Relaxed crystal structures

BaMo2O4(AsO4)2 (P21/c), relaxed in r2SCAN:
{"group": "P2_1/c", "cell": {"a": 6.586, "b": 7.14, "c": 10.538, "beta": 93.19}, "sites": [["Ba", "2a", 0, 0, 0], ["Mo", "4e", 0.2616, 0.0452, 0.6688], ["As", "4e", 0.2401, 0.0445, 0.3459], ["O", "4e", 0.0419, 0.6071, 0.8275], ["O", "4e", 0.2207, 0.1769, 0.4756], ["O", "4e", 0.2197, 0.6692, 0.0991], ["O", "4e", 0.2498, 0.16, 0.207], ["O", "4e", 0.2894, 0.5103, 0.3259], ["O", "4e", 0.454, 0.5888, 0.8622]]}

SrMo2O4(PO4)2 (P21/c), relaxed in r2SCAN:
{"group": "P2_1/c", "cell": {"a": 6.383, "b": 6.886, "c": 10.096, "beta": 93.12}, "sites": [["Sr", "2a", 0, 0, 0], ["Mo", "4e", 0.2609, 0.0335, 0.6691], ["P", "4e", 0.2394, 0.0498, 0.3444], ["O", "4e", 0.052, 0.5919, 0.8312], ["O", "4e", 0.2236, 0.1742, 0.4687], ["O", "4e", 0.221, 0.6894, 0.0973], ["O", "4e", 0.2436, 0.1637, 0.2141], ["O", "4e", 0.2807, 0.5242, 0.3332], ["O", "4e", 0.443, 0.5737, 0.8572]]}

BaW2O4(PO4)2 (P21/c), relaxed in r2SCAN:
{"group": "P2_1/c", "cell": {"a": 6.377, "b": 7.194, "c": 10.091, "beta": 94.7}, "sites": [["Ba", "2a", 0, 0, 0], ["W", "4e", 0.2677, 0.0298, 0.6738], ["P", "4e", 0.2384, 0.0579, 0.3459], ["O", "4e", 0.0458, 0.5723, 0.8199], ["O", "4e", 0.2242, 0.1635, 0.4761], ["O", "4e", 0.2295, 0.6859, 0.1005], ["O", "4e", 0.247, 0.1829, 0.2237], ["O", "4e", 0.3081, 0.5279, 0.3397], ["O", "4e", 0.4366, 0.5671, 0.855]]}

BaW2O4(AsO4)2 (P21/c), relaxed in r2SCAN:
{"group": "P2_1/c", "cell": {"a": 6.574, "b": 7.171, "c": 10.56, "beta": 92.88}, "sites": [["Ba", "2a", 0, 0, 0], ["W", "4e", 0.2568, 0.0426, 0.6685], ["As", "4e", 0.2428, 0.0478, 0.3471], ["O", "4e", 0.0437, 0.6028, 0.8299], ["O", "4e", 0.2244, 0.1757, 0.4787], ["O", "4e", 0.2187, 0.6743, 0.0985], ["O", "4e", 0.2475, 0.1654, 0.2094], ["O", "4e", 0.283, 0.5146, 0.3271], ["O", "4e", 0.4565, 0.5846, 0.8597]]}
